Relaxed surfaces of Ba2Ga2Se5 (Pbca)

Miller indices refer to the conventional cell with roughly a = 12.0 Å, b = 13.3 Å, c = 12.9 Å. A slab's termination, or an adsorbate's site, needn't be the most stable one. Unless it was free, the lattice is the bulk crystal's, which may come from another functional.

A (100) slab (16 Ba, 16 Ga and 40 Se atoms), relaxed in r2SCAN+rVV10:
72
Lattice="12.8931 0 0 0 13.3424 0 0 0 27.7858" pbc="T T F"
Se 3.778 9.426 7.959
Ba 0.48 9.65 8.05
Ba 6.927 10.364 8.05
Se 10.225 10.588 7.959
Se 8.002 7.53 8.771
Se 1.555 12.484 8.771
Se 8.02 0.348 9.045
Se 1.574 6.323 9.045
Ga 3.528 7.603 9.331
Ga 9.975 12.41 9.331
Ga 0.61 0.319 10.541
Se 0.361 2.668 10.489
Se 6.807 4.003 10.489
Ga 7.056 6.352 10.541
Ba 9.904 2.699 10.751
Ba 3.457 3.972 10.751
Se 4.723 0.653 10.932
Se 11.169 6.018 10.932
Ba 9.814 9.052 10.995
Ba 3.368 10.961 10.995
Se 0.299 9.293 11.136
Se 6.746 10.721 11.136
Ga 0.485 6.925 11.234
Ga 6.932 13.089 11.234
Se 4.75 7.157 11.253
Se 11.197 12.856 11.253
Se 8.045 6.967 12.778
Se 1.599 13.046 12.778
Se 8.016 0.894 13.041
Se 1.57 5.777 13.041
Ga 3.835 0.664 13.201
Ga 10.282 6.007 13.201
Ba 0.333 2.619 13.762
Se 3.616 2.927 13.795
Se 10.063 3.744 13.795
Ba 6.779 4.052 13.762
Ba 6.114 9.291 14.024
Se 2.83 9.598 13.991
Se 9.277 10.416 13.991
Ba 12.56 10.723 14.024
Ga 2.612 7.335 14.584
Ga 9.058 12.678 14.584
Se 11.323 7.565 14.745
Se 4.877 12.448 14.745
Se 11.295 0.296 15.008
Se 4.848 6.375 15.008
Se 1.697 0.486 16.533
Se 8.143 6.185 16.533
Ga 5.961 0.253 16.551
Se 6.147 2.622 16.65
Se 12.594 4.049 16.65
Ga 12.408 6.418 16.551
Ba 9.526 2.381 16.791
Ba 3.079 4.29 16.791
Se 1.724 7.324 16.854
Se 8.17 12.689 16.854
Ba 9.436 9.37 17.035
Ba 2.989 10.644 17.035
Ga 5.837 6.99 17.245
Ga 12.284 13.023 17.245
Se 6.086 9.339 17.296
Se 12.532 10.674 17.296
Ga 2.918 0.932 18.455
Ga 9.365 5.739 18.455
Se 11.319 7.02 18.741
Se 4.873 12.994 18.741
Se 11.338 0.859 19.015
Se 4.891 5.812 19.015
Ba 5.966 2.979 19.736
Ba 12.413 3.692 19.736
Se 2.668 2.755 19.827
Se 9.115 3.917 19.827

A (012) slab (32 Ba, 32 Ga and 80 Se atoms), relaxed in r2SCAN+rVV10 with the first 68 atoms held:
144
Lattice="12.0082 0 0 0 29.6362 0 0 0 28.0899" pbc="T T F"
Ga 8.659 11.934 11.791
Ba 5.993 24.371 11.941
Se 0.084 16.634 12.035
Ga 6.783 19.105 12.028
Ba 3.049 2.239 12.114
Se 2.796 24.28 12.071
Se 6.808 13.446 12.153
Se 8.965 5.811 12.292
Se 5.2 20.924 12.295
Se 0.084 1.03 12.414
Ba 9.053 2.374 12.392
Se 1.213 20.389 12.43
Se 3.043 28.083 12.385
Se 10.796 13.007 12.488
Ba 5.993 8.162 12.613
Se 2.796 8.32 12.623
Se 8.8 9.7 12.564
Ba 11.997 9.858 12.574
Se 4.791 5.013 12.7
Ba 3.049 15.647 12.796
Se 6.089 16.99 12.773
Se 9.047 19.574 12.802
Se 7.217 27.268 12.757
Se 2.961 12.209 12.895
Se 11.204 26.733 12.893
Se 0.804 4.574 13.035
Ba 9.053 15.781 13.074
Se 8.8 23.376 13.116
Se 6.089 1.387 13.153
Ba 11.997 23.286 13.246
Ga 0.779 28.552 13.16
Ga 2.655 6.086 13.397
Ga 5.226 12.525 13.744
Ga 3.349 20.268 13.705
Ga 6.783 29.125 14.346
Ga 8.659 21.382 14.385
Ga 9.353 5.927 14.693
Ba 0.011 18.364 14.844
Se 5.92 10.627 14.937
Ga 11.23 13.098 14.93
Se 3.208 18.273 14.974
Ba 2.955 25.869 15.016
Se 11.204 7.439 15.055
Se 0.804 14.917 15.197
Se 9.047 29.441 15.195
Se 4.791 14.382 15.332
Se 2.961 22.076 15.287
Se 5.92 24.659 15.317
Ba 8.959 26.003 15.294
Se 7.217 7.001 15.39
Ba 0.011 2.155 15.515
Se 3.208 2.313 15.525
Se 9.212 3.693 15.467
Ba 6.015 3.852 15.477
Se 1.213 28.642 15.602
Ba 2.955 9.64 15.698
Se 11.924 10.984 15.676
Se 8.965 13.567 15.705
Se 10.796 21.261 15.66
Se 3.043 6.202 15.797
Se 6.808 20.726 15.795
Se 5.2 28.204 15.937
Ba 8.959 9.774 15.976
Se 9.212 17.37 16.018
Ba 6.015 17.279 16.148
Ga 5.226 22.545 16.062
Se 11.924 25.016 16.055
Ga 3.349 0.08 16.299
Ga 4.132 2.647 8.823
Se 3.202 0.564 8.912
Se 5.226 23.831 8.898
Ba 11.925 0.745 9.256
Ga 6.486 12.757 9.271
Se 11.17 19.379 9.29
Se 4.756 26.12 9.341
Se 0.884 26.931 9.302
Se 2.908 4.555 9.364
Ba 2.853 8.283 9.4
Se 8.995 11.791 9.414
Se 6.324 3.012 9.55
Se 5.953 7.11 9.499
Se 7.184 19.209 9.55
Ba 5.712 16.146 9.604
Ga 9.306 18.036 9.642
Ba 8.937 8.423 9.661
Se 1.173 10.993 9.681
Ba 11.89 13.969 9.683
Se 9.007 15.771 9.686
Se 10.708 3.551 9.823
Se 3.122 14.333 9.776
Se 3.06 18.32 9.824
Ba 2.938 21.636 9.945
Se 11.948 23.044 9.881
Ga 11.352 25.275 9.877
Se 9.018 25.558 9.92
Se 5.134 10.666 9.967
Se 11.847 7.405 10.219
Ba 9.064 21.851 10.246
Se 9.087 29.431 10.234
Ga 5.16 5.065 10.284
Ga 3.203 12.026 10.454
Ba 5.92 29.155 10.46
Ga 0.945 18.464 10.81
Ga 2.72 26.258 10.75
Ga 11.253 5.35 11.258
Ga 9.314 27.443 11.465
Ga 2.694 14.206 16.625
Ga 0.756 6.664 16.832
Ga 9.289 15.392 17.339
Ga 11.064 23.185 17.28
Ba 6.088 12.494 17.63
Ga 8.805 29.624 17.636
Ga 6.848 6.949 17.806
Ba 2.944 19.799 17.844
Se 0.161 4.608 17.87
Se 2.921 12.219 17.856
Se 6.875 1.347 18.122
Ba 9.07 20.014 18.144
Se 2.99 16.092 18.17
Ga 0.656 16.375 18.213
Se 0.061 18.606 18.209
Se 1.3 8.462 18.267
Se 8.948 23.329 18.266
Se 8.886 27.317 18.314
Se 10.835 1.02 18.409
Ba 3.071 3.591 18.429
Ga 2.702 23.614 18.448
Se 3.001 25.879 18.404
Ba 0.118 27.681 18.406
Se 5.684 9.002 18.54
Se 4.824 22.441 18.54
Ba 6.296 25.504 18.486
Se 6.055 4.904 18.591
Se 3.013 0.223 18.676
Ba 9.156 3.731 18.69
Se 9.1 7.459 18.726
Se 7.253 15.53 18.749
Ba 0.084 11.269 18.834
Se 11.125 14.719 18.788
Se 0.838 22.271 18.8
Ga 5.522 28.893 18.819
Se 8.806 11.449 19.178
Se 6.782 17.819 19.192
Ga 7.876 9.366 19.266

A (110) slab (32 Ba, 32 Ga and 80 Se atoms), relaxed in r2SCAN+rVV10:
144
Lattice="12.8931 0 0 0 17.9504 0 0 0 33.6935" pbc="T T F"
Ba 0.614 16.79 8.137
Se 9.13 5.959 8.228
Se 10.671 14.964 8.232
Se 4.302 10.595 8.336
Ba 12.13 6.372 8.577
Ga 1.991 10.508 8.578
Se 2.003 1.74 8.777
Se 4.546 16.689 9.075
Se 0.552 12.181 9.165
Se 11.122 0.616 9.282
Se 1.632 8.289 9.282
Ga 4.177 1.087 9.446
Se 5.873 2.715 9.608
Ga 9.906 16.59 9.647
Ba 9.864 12.188 9.726
Ba 9.179 3.205 9.804
Se 5.081 6.814 10.124
Ga 3.977 8.903 10.123
Se 8.014 9.316 10.219
Ga 8.813 7.132 10.266
Se 6.829 13.137 10.26
Se 12.539 4.039 10.625
Ba 3.074 4.275 10.645
Ba 3.555 13.172 10.592
Se 1.509 15.823 10.974
Se 8.086 16.928 11.154
Se 11.177 7.555 11.319
Ga 3.757 16.708 11.335
Ba 0.282 1.089 11.823
Ba 0.313 10.064 11.891
Ga 7.07 14.839 11.851
Se 8.094 5.519 12.041
Se 3.601 10.252 12.027
Se 3.632 1.015 12.145
Se 11.167 14.532 12.074
Ga 12.311 5.645 12.372
Ga 5.871 6.462 12.366
Se 10.013 1.83 12.7
Se 10.113 10.966 12.67
Ba 6.714 2.091 12.797
Se 1.657 6.508 12.785
Ba 6.821 11.037 12.782
Se 4.878 15.271 12.893
Ga 0.442 14.978 13.017
Se 4.733 4.534 13.489
Se 1.589 12.907 13.454
Ga 10.294 13.022 13.756
Ba 9.432 8.002 14.014
Se 6.097 8.131 14.025
Se 8.041 13.991 13.984
Ba 9.748 16.878 14.125
Se 0.207 16.921 14.345
Ga 2.517 5.016 14.499
Se 11.315 5.21 14.543
Se 1.474 2.834 14.655
Ga 10.269 3.026 14.705
Se 12.598 9.14 14.893
Ba 3.049 9.115 15.101
Ba 3.302 0.082 15.23
Se 6.644 17.836 15.159
Se 4.808 11.955 15.274
Se 8.019 3.43 15.676
Ga 2.576 12.945 15.676
Se 11.423 13.111 15.883
Ba 6.046 5.902 16.309
Se 8.136 10.594 16.382
Ga 12.359 10.943 16.413
Ba 6.045 14.904 16.369
Se 11.159 1.568 16.454
Se 2.773 6.207 16.505
Se 2.765 15.082 16.64
Ga 6.929 1.525 16.847
Ga 0.483 2.491 16.846
Se 9.211 6.885 17.054
Se 4.712 2.449 17.239
Se 9.219 15.76 17.189
Ba 12.491 7.063 17.325
Ga 5.912 11.024 17.281
Se 1.69 11.373 17.312
Ba 12.493 16.065 17.385
Se 4.976 8.856 17.81
Se 1.572 0.586 18.017
Ga 9.023 9.022 18.017
Se 11.255 10.012 18.419
Ba 9.748 3.935 18.463
Se 0.197 4.131 18.534
Ba 9.495 12.852 18.592
Se 6.151 12.827 18.8
Ga 3.823 0.991 18.988
Se 7.92 1.183 19.038
Se 4.868 16.757 19.151
Ga 8.963 16.951 19.194
Se 6.654 5.045 19.349
Ba 3.302 5.089 19.568
Se 1.594 7.975 19.71
Se 12.544 13.836 19.669
Ba 2.985 13.965 19.679
Ga 3.847 8.945 19.937
Se 8.036 9.06 20.24
Se 11.18 17.433 20.204
Ga 6.889 6.989 20.677
Se 11.324 6.696 20.8
Ba 0.267 1.926 20.896
Ba 0.375 10.93 20.912
Se 8.103 15.459 20.909
Se 3.566 2.186 20.993
Se 3.666 11.001 21.023
Ga 12.318 15.505 21.328
Ga 5.864 16.322 21.322
Se 10.079 3.001 21.549
Se 4.721 7.435 21.619
Se 10.048 11.715 21.666
Se 1.647 16.448 21.652
Ga 0.623 7.128 21.842
Ba 6.759 11.903 21.803
Ba 6.729 2.927 21.871
Ga 10.203 5.259 22.358
Se 4.73 14.412 22.375
Se 1.639 5.039 22.54
Se 7.956 6.144 22.72
Ba 9.52 17.692 23.049
Ba 10.001 8.795 23.102
Se 6.092 17.928 23.069
Se 0.383 8.83 23.434
Ga 2.367 14.835 23.428
Se 1.567 12.651 23.475
Ga 10.423 13.064 23.571
Se 11.528 15.153 23.57
Ba 2.733 0.812 23.889
Ga 3.46 5.377 24.046
Ba 3.417 9.779 23.967
Se 12.319 1.302 24.085
Ga 10.624 2.929 24.247
Se 4.676 3.4 24.412
Se 8.078 13.678 24.412
Se 6.999 9.786 24.528
Se 10.992 5.278 24.619
Se 8.449 2.277 24.916
Ga 8.437 11.459 25.115
Ba 5.684 15.595 25.116
Se 10.749 11.372 25.358
Se 4.225 7.003 25.461
Se 2.683 16.008 25.465
Ba 7.06 5.177 25.556

A (210) slab (32 Ba, 32 Ga and 80 Se atoms), relaxed in r2SCAN+rVV10 with the first 56 atoms held:
144
Lattice="12.8931 0 0 0 29.2621 0 0 0 27.1566" pbc="T T F"
Ba 6.095 4.806 11.882
Ba 9.516 12.087 11.931
Ba 0.352 19.437 11.882
Ba 9.824 26.719 11.931
Se 2.813 5.143 11.953
Se 3.633 19.774 11.953
Se 8.09 2.249 12.074
Se 6.173 12.158 12.137
Se 11.249 16.88 12.074
Se 0.274 26.789 12.137
Se 9.26 5.938 12.311
Se 10.08 20.569 12.311
Ba 12.542 6.214 12.516
Se 4.914 8.102 12.496
Ba 6.798 20.845 12.516
Se 1.533 22.733 12.496
Ga 9.011 8.255 12.593
Se 11.249 9.327 12.6
Ba 3.069 13.516 12.574
Ga 10.329 22.886 12.593
Se 8.09 23.958 12.6
Ba 3.377 28.148 12.574
Se 12.619 13.315 12.658
Se 6.72 27.946 12.658
Se 11.23 0.68 13.375
Ga 0.549 1.697 13.407
Se 8.11 15.312 13.375
Ga 5.898 16.328 13.407
Ga 6.996 0.767 13.749
Ga 12.344 15.398 13.749
Se 4.783 1.783 13.781
Se 1.663 16.415 13.781
Se 0.274 3.78 14.499
Se 6.173 18.411 14.499
Ba 9.824 3.579 14.583
Se 1.644 7.768 14.557
Ga 3.882 8.84 14.564
Ba 0.352 10.881 14.64
Ba 9.516 18.21 14.583
Se 4.803 22.399 14.557
Ga 2.564 23.471 14.564
Ba 6.095 25.512 14.64
Se 7.979 8.993 14.66
Se 11.36 23.624 14.66
Se 3.633 11.157 14.845
Se 2.813 25.788 14.845
Se 6.72 4.937 15.019
Se 12.619 19.568 15.019
Se 1.644 0.215 15.083
Se 4.803 14.846 15.083
Ba 3.377 5.007 15.226
Se 10.08 11.952 15.203
Ba 3.069 19.639 15.226
Se 9.26 26.583 15.203
Ba 6.798 12.289 15.274
Ba 12.542 26.92 15.274
Se 8.089 2.931 7.98
Se 11.251 17.562 7.98
Ga 6.202 4.048 8.488
Ga 0.245 18.679 8.488
Se 6.08 6.29 8.94
Se 0.366 20.921 8.94
Se 4.89 10.207 9.02
Se 1.556 24.838 9.02
Ba 9.615 5.749 9.158
Se 2.724 13.522 9.222
Ba 6.063 13.452 9.245
Ba 9.725 20.38 9.158
Ba 0.384 28.083 9.245
Se 3.723 28.153 9.222
Se 11.357 11.5 9.252
Se 7.983 26.131 9.252
Se 4.587 2.481 9.384
Se 12.608 7.468 9.437
Se 1.859 17.112 9.384
Se 6.732 22.099 9.437
Ba 7.056 0.024 9.646
Ba 12.284 14.655 9.646
Ga 2.909 11.31 9.715
Se 9.038 14.495 9.696
Ga 3.538 25.941 9.715
Se 10.301 29.126 9.696
Ba 3.031 7.559 9.793
Ba 3.415 22.19 9.793
Ga 12.252 9.665 10.318
Ga 7.088 24.296 10.318
Se 11.509 3.63 10.611
Se 8.144 9.258 10.578
Se 7.83 18.261 10.611
Se 11.195 23.889 10.578
Ga 2.948 3.072 10.954
Ga 3.498 17.703 10.954
Se 1.501 1.276 11.236
Ga 10.414 1.668 11.242
Se 4.946 15.907 11.236
Ga 8.926 16.299 11.242
Ga 5.974 9.917 11.308
Se 1.709 10.151 11.335
Ga 0.472 24.549 11.308
Se 4.737 24.782 11.335
Se 11.184 6.944 15.821
Ga 6.919 7.178 15.849
Se 8.156 21.575 15.821
Ga 12.421 21.809 15.849
Ga 3.967 0.796 15.915
Se 7.947 1.188 15.92
Ga 2.479 15.427 15.915
Se 11.392 15.819 15.92
Ga 9.945 14.023 16.202
Ga 9.395 28.654 16.202
Se 1.384 13.465 16.546
Se 5.063 28.096 16.546
Se 4.749 7.837 16.579
Se 1.698 22.468 16.579
Ga 0.641 7.43 16.839
Ga 5.806 22.061 16.839
Ga 9.984 5.785 17.442
Ba 9.862 9.536 17.364
Ga 9.355 20.416 17.442
Ba 9.478 24.167 17.364
Ba 0.609 2.44 17.511
Se 3.855 2.6 17.46
Ba 5.837 17.071 17.511
Se 2.592 17.231 17.46
Se 0.285 9.627 17.72
Se 6.161 24.258 17.72
Se 8.306 14.614 17.772
Se 11.034 29.245 17.772
Ba 6.83 3.643 17.912
Se 10.169 3.573 17.935
Se 1.536 5.595 17.905
Se 9.17 18.204 17.935
Ba 12.509 18.274 17.912
Se 4.91 20.226 17.905
Ba 3.279 11.346 17.998
Ba 3.168 25.977 17.998
Se 8.003 6.888 18.136
Se 11.337 21.519 18.136
Se 6.813 10.805 18.217
Se 12.527 25.436 18.217
Ga 6.691 13.047 18.669
Ga 12.649 27.678 18.669
Se 4.804 14.164 19.176
Se 1.642 28.795 19.176
